Relaxed structures: amorphous Hf70La30 oxynitride with 50% N

A learned potential made each cell by melting and quenching, and DFT then relaxed it at 0 K.

A cell of the glass, with its volume free (Hf28La12N30O29), relaxed in r2SCAN+rVV10:
99
Lattice="11.2119 0 0 0 11.2119 0 0 0 11.2119" pbc="T T T"
O 0.132 4.969 0.034
La 9.374 0.627 0.154
N 6.98 0.77 0.528
O 8.225 3.264 0.492
O 8.836 6.068 0.495
O 2.422 3.31 0.554
O 1.522 8.088 0.8
Hf 1.996 1.109 0.871
O 0.147 2.042 1.017
O 5.494 3.898 0.954
N 3.899 6.494 1.19
Hf 5.509 10.644 1.426
Hf 7.797 7.757 1.51
La 9.877 4.276 1.66
Hf 11.163 9.276 1.718
Hf 6.899 2.396 1.854
O 1.235 10.864 1.976
O 9.813 10.748 2.194
N 9.811 7.754 2.306
Hf 2.713 7.647 2.434
N 6.851 9.458 2.405
Hf 5.112 5.511 2.486
Hf 2.113 3.816 2.572
N 3.984 9.574 2.579
O 2.683 1.671 2.695
N 6.783 6.695 2.873
N 5.48 1.057 3.01
N 1.557 5.836 2.99
N 8.63 2.162 3.083
La 11.207 1.189 3.448
O 6.515 3.887 3.426
N 3.797 4.212 3.543
O 0.98 8.552 3.474
Hf 11.067 6.808 3.816
La 8.074 11.025 3.836
Hf 3.619 11.199 3.831
Hf 5.508 8.545 3.864
N 4.133 6.93 4.045
N 9.697 5.073 4.096
N 1.083 3.245 4.316
Hf 5.074 2.86 4.481
Hf 8.116 6.599 4.517
Hf 8.338 3.466 4.732
O 1.784 0.036 4.753
Hf 2.791 5.606 4.855
O 10.143 0.104 5.199
N 9.624 7.771 5.424
N 6.846 8.015 5.403
N 4.642 9.96 5.391
O 4.115 1.323 5.461
O 6.786 2.239 5.626
Hf 11.194 4.285 5.635
N 0.841 6.214 5.6
La 0.419 9.516 5.693
N 7.488 5.166 5.973
N 9.661 3.065 6.254
N 4.689 3.872 6.324
N 7.55 10.641 6.255
La 2.021 1.7 6.378
Hf 5.857 0.441 6.542
La 5.574 6.597 6.683
O 2.16 8.319 6.652
Hf 8.395 8.799 6.714
O 3.226 6.033 6.842
O 1.44 3.915 7.117
Hf 3.642 9.537 7.135
La 9.157 0.914 7.342
Hf 6.487 3.474 7.522
Hf 8.865 5.707 7.554
Hf 1.347 6.649 7.628
O 10.15 9.743 7.673
N 1.919 10.825 7.754
Hf 3.476 4.273 7.947
N 6.802 1.595 8.202
N 7.742 7.36 8.155
N 4.771 11.002 8.216
N 10.755 5.764 8.349
O 4.721 8.168 8.375
O 8.022 4.313 8.636
N 2.813 2.521 8.952
N 5.186 4.203 9.117
O 1.103 8.186 9.091
Hf 0.356 10.195 9.14
O 2.355 5.608 9.215
Hf 3.157 0.546 9.259
O 10.609 0.875 9.273
La 0.548 3.671 9.52
Hf 6.503 8.609 9.483
O 7.659 10.286 9.468
Hf 6.196 0.426 9.82
La 3.3 7.529 10.44
O 1.762 10.996 10.516
La 7.037 5.116 10.611
La 10.671 7.02 10.553
O 5.239 9.869 10.703
Hf 4.124 3.171 10.757
O 10.55 9.596 10.927
N 4.193 1.186 11.031
N 6.627 7.447 11.026

A cell of the glass, with its volume free (Hf29La12N30O31), relaxed in r2SCAN+rVV10:
102
Lattice="11.3434 0 0 0 11.3434 0 0 0 11.3434" pbc="T T T"
Hf 0.572 1.279 0.052
O 4.712 6.454 0.11
N 9.439 7.121 0.242
La 6.208 10.35 0.273
Hf 2.634 3.499 0.351
La 10.446 9.784 0.474
O 2.976 1.334 0.641
Hf 8.617 1.479 0.575
O 9.122 3.423 1.148
O 2.305 5.268 1.087
O 7.101 5.512 1.137
Hf 7.646 7.435 1.115
La 2.973 7.502 1.12
O 0.926 2.964 1.259
Hf 5.154 5.037 1.447
N 10.46 0.814 1.455
Hf 5.046 1.922 1.507
Hf 2.958 10.665 1.528
N 6.972 1.062 1.704
La 10.787 6.952 2.304
O 6.776 9.097 2.272
Hf 10.66 2.922 2.429
O 1.284 10.318 2.579
N 3.589 3.159 2.658
O 6.157 3.416 2.691
N 9.871 9.254 2.668
N 4.356 0.401 2.78
N 3.754 9.146 2.816
N 4.336 6.005 3.006
O 8.437 6.945 3.146
N 10.739 4.747 3.35
O 1.569 7.306 3.307
La 8.153 4.652 3.403
La 1.992 4.915 3.584
Hf 7.355 1.442 3.751
Hf 2.801 1.503 3.809
O 0.84 2.13 3.841
Hf 5.4 9.88 3.838
La 10.714 11.213 3.812
N 9.227 2.139 3.864
Hf 8.25 8.906 3.881
Hf 2.122 9.069 4.223
N 7.538 10.886 4.378
Hf 4.941 3.816 4.471
Hf 4.797 6.84 4.776
O 6.357 5.408 4.91
N 6.296 8.331 4.928
O 2.128 11.138 4.994
N 3.597 2.306 5.443
N 6.352 2.535 5.36
O 0.511 8.845 5.544
La 10.762 3.174 5.629
N 3.43 8.311 5.649
N 3.809 5.142 5.699
O 5.235 10.778 5.779
O 8.741 4.431 5.897
N 8.853 8.88 5.929
O 1.162 4.637 5.982
O 10.901 0.115 6.188
La 7.875 6.615 6.372
Hf 7.366 10.41 6.463
Hf 5.008 1.309 6.69
Hf 1.533 0.354 6.871
La 1.744 6.869 6.864
Hf 7.616 3.094 6.972
Hf 2.877 3.745 6.996
Hf 10.615 9.456 7.032
O 1.192 2.314 7.335
Hf 4.258 9.359 7.297
N 7.115 1.057 7.502
O 9.521 2.536 7.719
N 3.385 11.173 7.894
O 6.309 7.153 7.966
O 6.177 9.682 7.992
N 4.351 2.608 8.141
O 8.828 10.212 8.202
O 0.707 10.501 8.21
N 0.141 7.998 8.306
O 2.669 5.147 8.393
O 6.813 4.194 8.457
N 3.206 8.112 8.556
O 8.887 6.969 8.742
Hf 8.73 0.892 8.979
Hf 11.314 3.046 8.967
Hf 7.558 8.453 8.973
La 4.611 6.183 9.164
Hf 1.593 9.055 9.514
Hf 5.716 2.68 9.661
N 10.712 4.823 9.669
Hf 10.714 6.855 9.883
Hf 3.318 0.267 10.031
N 10.426 1.633 10.064
O 1.678 2.653 10.071
N 7.706 2.266 10.189
La 8.468 4.618 10.447
O 5.162 0.985 10.66
N 6.865 8.283 10.78
N 1.395 10.872 10.824
O 8.499 11.033 10.778
N 0.837 7.932 11.077
N 3.837 9.965 11.101
N 4.749 3.587 11.269

A cell of the glass, with its volume free (Hf29La13N31O31), relaxed in r2SCAN+rVV10:
104
Lattice="11.4644 0 0 0 11.4644 0 0 0 11.4644" pbc="T T T"
Hf 5.978 3.162 0.295
N 0.92 6.744 0.276
O 7.087 1.433 0.506
N 4.029 2.674 0.639
O 8.413 4.021 0.565
O 11.165 4.39 0.911
N 7.231 6.891 0.916
O 4.229 6.28 0.986
N 2.884 8.779 1.119
O 4.697 11.091 1.07
N 8.126 10.296 1.248
N 9.877 1.757 1.327
Hf 2.977 1.012 1.495
Hf 8.811 8.229 1.527
O 11.019 8.723 1.619
Hf 6.504 11.256 2.026
Hf 11.291 6.385 2.082
O 1.404 11.186 2.095
N 6.242 3.767 2.222
La 2.941 4.505 2.188
N 1.694 2.408 2.336
Hf 8.141 2.563 2.269
Hf 7.546 5.555 2.51
Hf 11.279 3.018 2.644
La 10.316 11.072 2.589
N 9.404 6.468 2.707
La 4.757 8.153 2.666
Hf 1.628 9.253 2.653
O 0.649 4.857 3.235
O 4.062 1.007 3.317
N 7.096 1.205 3.438
O 6.168 9.873 3.428
O 9.202 9.105 3.52
N 8.877 3.83 3.626
O 0.683 7.531 3.595
Hf 5.192 2.612 3.728
O 10.997 1.578 3.996
N 6.733 6.625 3.981
N 3.086 9.687 4.011
O 3.403 6.856 4.105
O 0.266 10.189 4.23
N 3.772 3.918 4.382
La 1.636 0.698 4.467
Hf 10.797 8.568 4.977
Hf 9.085 5.239 5.148
La 7.558 8.771 5.135
La 4.926 11.026 5.267
La 1.408 5.444 5.434
La 5.09 5.783 5.443
Hf 2.841 8.32 5.577
O 5.623 2.353 5.657
O 9.321 7.18 5.709
La 7.96 1.966 5.826
O 5.161 8.576 5.855
O 9.6 9.684 6.185
N 3.158 0.921 6.331
N 10.683 4.788 6.266
N 0.828 8.068 6.351
O 7.65 4.604 6.459
Hf 3.834 2.792 6.777
O 9.863 1.458 6.939
N 3.335 6.778 6.916
N 6.862 11.312 6.873
N 2.128 3.89 7.149
O 2.976 9.748 7.145
O 4.926 4.555 7.639
La 11.272 3.027 7.787
La 10.17 6.639 7.97
La 9.568 10.941 8.017
Hf 1.18 9.183 8.132
La 4.81 8.504 8.248
Hf 2.985 0.207 8.256
O 7.065 2.453 8.38
Hf 6.765 4.405 8.362
Hf 2.969 5.424 8.372
N 0.845 11.295 8.438
Hf 6.236 0.549 8.619
N 4.012 2.031 8.74
O 0.95 6.022 8.742
O 7.777 6.274 8.888
O 10.836 8.736 8.928
N 4.631 10.722 9.147
O 4.229 6.64 9.559
O 7.725 11.139 9.645
N 10.023 4.676 9.714
O 9.857 1.444 9.899
N 2.185 8.836 9.887
Hf 0.494 0.555 10.333
N 0.698 2.731 10.306
Hf 2.876 2.71 10.345
N 6.354 4.702 10.432
N 2.668 4.771 10.466
Hf 0.661 5.04 10.526
Hf 8.519 5.735 10.742
N 2.501 0.5 10.88
O 5.101 8.539 10.9
Hf 11.282 8.603 11.008
Hf 3.761 10.121 11.006
Hf 10.089 3.053 11.101
Hf 5.635 6.554 11.108
N 10.647 10.627 11.133
Hf 2.771 7.27 11.158
N 9.639 7.424 11.188
Hf 8.801 0.142 11.256

A cell of the glass, with its volume free (Hf28La12N30O29), relaxed in r2SCAN+rVV10:
99
Lattice="11.4359 0 0 0 11.4359 0 0 0 11.4359" pbc="T T T"
O 6.817 0.163 0.065
Hf 2.603 1.472 0.446
N 7.191 4.921 0.45
Hf 8.528 3.32 0.52
N 4.231 3.166 0.583
O 9.817 9.732 0.634
N 9.94 1.565 0.694
O 0.743 7.488 0.687
N 10.305 4.609 0.76
N 6.893 7.984 0.844
Hf 5.254 4.966 0.932
O 1.241 11.404 0.947
O 3.637 8.385 1.095
O 1.206 2.897 1.235
O 6.565 2.316 1.361
Hf 10.779 11.283 1.794
Hf 8.183 8.932 2.038
Hf 11.212 6.201 2.052
Hf 7.102 0.435 2.156
N 3.547 0.919 2.237
Hf 10.863 2.894 2.224
Hf 5.302 7.957 2.213
N 6.093 10.141 2.337
Hf 4.762 2.379 2.611
O 8.654 3.227 2.565
O 5.352 5.985 2.645
N 9.679 7.461 2.594
O 8.759 10.914 2.615
La 7.965 5.663 2.847
La 2.573 10.276 2.754
N 0.143 9.976 3.313
N 10.958 1.292 3.46
N 10.753 4.542 3.479
O 4.023 8.631 3.735
O 6.32 1.518 3.837
O 3.789 3.531 3.827
N 0.721 6.949 3.844
N 6.993 8.018 3.78
Hf 10.696 8.304 4.244
Hf 5.926 9.852 4.445
La 9.031 2.809 4.881
O 4.529 11.262 4.876
Hf 0.032 11.35 4.875
O 2.006 11.417 5.094
La 2.456 2.598 5.225
N 7.505 5.24 5.228
Hf 11.329 5.39 5.154
La 2.95 7.065 5.216
Hf 6.343 7.094 5.527
N 7.206 10.825 5.714
O 4.767 5.913 5.8
O 10.175 9.993 5.8
O 1.681 4.899 5.885
N 10.21 7.003 5.912
Hf 5.916 1.076 5.976
N 5.159 8.768 6.123
O 10.595 1.167 6.25
Hf 3.452 10.435 6.398
N 10.062 4.199 6.59
N 4.249 2.229 6.657
Hf 8.699 5.724 6.711
O 2.233 8.796 6.68
Hf 8.823 0.126 6.807
N 7.618 2.073 6.807
O 7.542 7.522 7.152
La 5.374 4.227 7.265
Hf 6.441 9.577 7.617
La 9.9 8.565 7.746
N 5.104 11.217 7.686
N 2.292 11.347 7.928
O 3.255 4.905 8.248
La 0.894 5.425 8.237
N 8.315 10.256 8.231
Hf 8.814 3.065 8.381
O 7.743 4.852 8.369
Hf 3.829 1.159 8.562
O 9.503 1.167 8.579
La 0.375 1.057 8.726
Hf 1.656 9.283 8.656
N 0.523 7.583 9.04
O 4.965 2.959 9.298
O 10.668 3.561 9.279
O 6.112 8.723 9.389
N 11.313 10.197 9.537
N 3.074 8.779 9.91
N 1.982 2.467 9.986
O 9.287 7.786 10.001
Hf 3.347 4.194 10.102
O 7.758 2.493 10.15
La 7.201 6.785 10.183
La 8.837 11.279 10.346
N 4.178 0.666 10.599
N 1.609 5.269 10.578
Hf 10.964 8.491 10.747
Hf 5.751 1.962 10.92
N 4.354 5.968 10.928
Hf 0.379 3.751 10.956
La 4.973 9.877 10.979
Hf 2.632 7.241 11.082

A cell of the glass, with its volume free (Hf29La12N30O31), relaxed in r2SCAN+rVV10:
102
Lattice="11.4031 0 0 0 11.4031 0 0 0 11.4031" pbc="T T T"
N 1.932 0.679 0.053
Hf 9.854 6.925 0.056
N 7.323 1.989 0.184
La 0.616 3.111 0.196
Hf 8.833 3.522 0.184
O 0.252 8.399 0.319
Hf 3.541 4.669 0.528
Hf 6.635 6.51 0.504
Hf 5.743 0.833 0.598
N 2.718 6.506 0.586
N 5.597 4.789 0.658
N 6.361 10.352 0.883
O 8.395 5.603 1.059
N 8.868 8.574 1.129
O 11.217 10.758 1.115
La 3.93 8.481 1.36
N 2.071 4.225 1.916
N 10.746 6.715 2.042
Hf 1.541 0.394 2.159
O 4.908 1.649 2.226
Hf 1.325 6.247 2.164
N 6.081 7.571 2.22
Hf 10.599 8.946 2.232
O 0.379 2.011 2.306
N 9.241 3.423 2.27
Hf 7.367 9.247 2.271
La 6.508 3.473 2.549
O 3.236 10.508 2.781
Hf 9.376 5.297 2.932
O 9.039 10.331 3.133
N 2.305 7.678 3.333
La 9.785 1.371 3.449
O 0.646 10.379 3.439
O 7.463 1.635 3.663
Hf 1.383 3.349 3.73
N 2.448 1.557 3.786
N 7.491 5.335 3.825
Hf 4.291 0.629 3.862
O 4.58 5.238 4.106
O 1.03 5.431 4.079
Hf 6.078 6.731 4.113
O 10.375 8.325 4.262
Hf 2.173 9.467 4.33
N 7.239 8.476 4.668
O 9.863 5.049 4.928
Hf 2.819 6.127 4.856
N 0.072 2.372 5.108
Hf 8.975 9.519 5.055
N 5.621 10.89 5.066
N 4.975 1.97 5.445
Hf 6.967 1.1 5.492
N 4.166 7.845 5.506
O 2.977 11.116 5.513
N 2.719 3.854 5.597
N 8.796 0.129 5.848
Hf 4.744 3.91 5.828
Hf 1.816 1.457 5.871
Hf 8.063 4.926 5.873
La 11.032 6.778 5.967
O 6.159 5.609 6.143
O 1.262 9.057 6.123
Hf 5.743 9.08 6.074
O 7.807 2.99 6.412
N 1.876 6.438 6.646
O 0.385 0.391 6.922
Hf 4.401 0.352 6.998
La 10.163 2.202 7.064
N 9.704 9.179 7.08
Hf 2.905 8.142 7.249
N 8.803 6.104 7.38
N 6.403 0.364 7.605
O 4.253 9.805 7.586
Hf 0.133 10.001 7.658
N 2.856 1.549 7.817
O 4.831 4.041 7.836
N 6.683 8.383 7.812
Hf 8.221 10.895 7.807
La 2.317 4.385 7.953
O 11.277 4.109 8.06
La 5.895 6.199 8.534
Hf 8.725 7.932 8.511
O 3.616 6.884 8.654
O 1.606 9.086 8.708
O 8.821 1.058 8.795
La 6.649 2.384 9.042
Hf 9.874 5.154 9.028
N 10.518 7.166 9.395
O 11.036 10.694 9.525
O 8.261 3.989 9.55
O 8.173 9.796 9.551
La 5.604 9.646 9.702
Hf 3.086 1.557 9.909
N 4.94 0.846 10.117
La 1.588 7.155 10.082
O 7.979 6.789 10.196
N 2.799 3.55 10.34
O 5.429 7.623 10.738
Hf 1.041 10.24 10.878
N 10.521 4.893 10.993
O 2.829 9.307 10.972
La 9.116 11.336 11.102
O 10.072 2.013 11.192

A cell of the glass, with its volume free (Hf28La12N30O29), relaxed in r2SCAN+rVV10:
99
Lattice="11.2517 0 0 0 11.2517 0 0 0 11.2517" pbc="T T T"
N 3.259 5.032 0.072
La 10.061 6.981 0.218
N 5.34 8.248 0.205
N 3.381 1.656 0.383
N 6.451 2.666 0.519
O 0.444 3.127 0.455
O 8.197 8.451 0.618
Hf 0.63 9.948 0.609
Hf 7.173 4.688 0.952
Hf 4.683 6.293 0.952
Hf 10.04 3.693 1.427
O 0.474 8.194 1.498
La 8.3 0.722 1.707
La 1.978 4.258 1.95
O 5.036 4.317 1.852
O 10.424 10.76 1.883
N 11.007 5.318 1.989
Hf 6.681 8.327 1.985
O 1.828 10.851 2.051
N 6.486 6.326 2.19
Hf 3.485 1.003 2.432
N 8.082 3.572 2.411
O 3.301 6.608 2.398
O 5.587 0.746 2.479
N 10.238 2.123 2.936
Hf 6.077 2.697 2.869
N 7.467 10.088 2.884
O 1.754 1.974 3.123
La 2.749 8.778 3.209
Hf 0.201 0.539 3.314
O 5.21 8.793 3.371
N 4.198 2.69 3.782
La 10.984 6.652 3.827
N 8.786 7.468 3.824
O 3.754 10.866 3.865
Hf 8.848 9.463 4.122
La 4.439 5.484 4.236
Hf 5.804 10.55 4.168
Hf 8.925 3.02 4.265
O 2.01 4.642 4.325
O 0.596 8.871 4.284
N 7.369 1.529 4.5
O 6.66 4.303 4.587
O 10.144 10.942 4.671
Hf 2.44 2.624 4.93
Hf 7.65 6.108 4.852
O 9.435 4.935 4.955
O 3.067 7.347 5.283
N 1.44 0.523 5.56
O 5.784 6.91 5.677
N 7.694 9.842 5.768
Hf 8.525 0.544 6.096
N 9.72 2.32 6.066
Hf 0.482 9.765 6.083
La 5.945 2.704 6.248
N 4.861 10.076 6.182
O 3.769 1.886 6.396
O 1.209 3.266 6.453
La 1.831 5.711 6.513
Hf 4.409 8.124 6.614
N 3.937 4.683 6.718
O 8.098 6.235 6.779
Hf 3.148 11.209 6.9
Hf 0.128 1.527 6.981
N 0.02 7.865 7.1
N 2.145 9.546 7.323
La 9.617 4.364 7.42
N 10.344 10.883 7.356
N 7.07 0.982 7.458
La 8.96 8.284 7.463
Hf 6.251 10.383 7.821
O 7.494 3.877 7.903
Hf 3.199 3.143 7.99
La 5.939 5.582 8.271
N 5.761 8.25 8.396
N 2.052 1.308 8.472
N 3.055 7.233 8.615
N 10.321 2.173 8.806
Hf 1.112 8.475 8.809
N 1.583 4.147 8.883
N 4.469 10.766 8.994
N 4.892 3.105 9.088
N 7.994 9.976 9.116
Hf 9.92 11.107 9.42
O 8.42 7.026 9.455
La 7.399 2.194 9.56
Hf 2.192 5.762 9.828
Hf 4.138 8.772 9.774
Hf 0.709 2.423 9.877
O 0.533 6.795 9.96
Hf 2.879 0.302 10.109
Hf 7.205 8.395 10.114
O 10.791 9.318 10.056
N 2.342 9.542 10.522
O 0.56 0.439 10.564
O 5.923 5.383 10.666
O 8.854 0.86 10.804
Hf 4.583 3.279 11.091
O 8.956 4.702 11.243
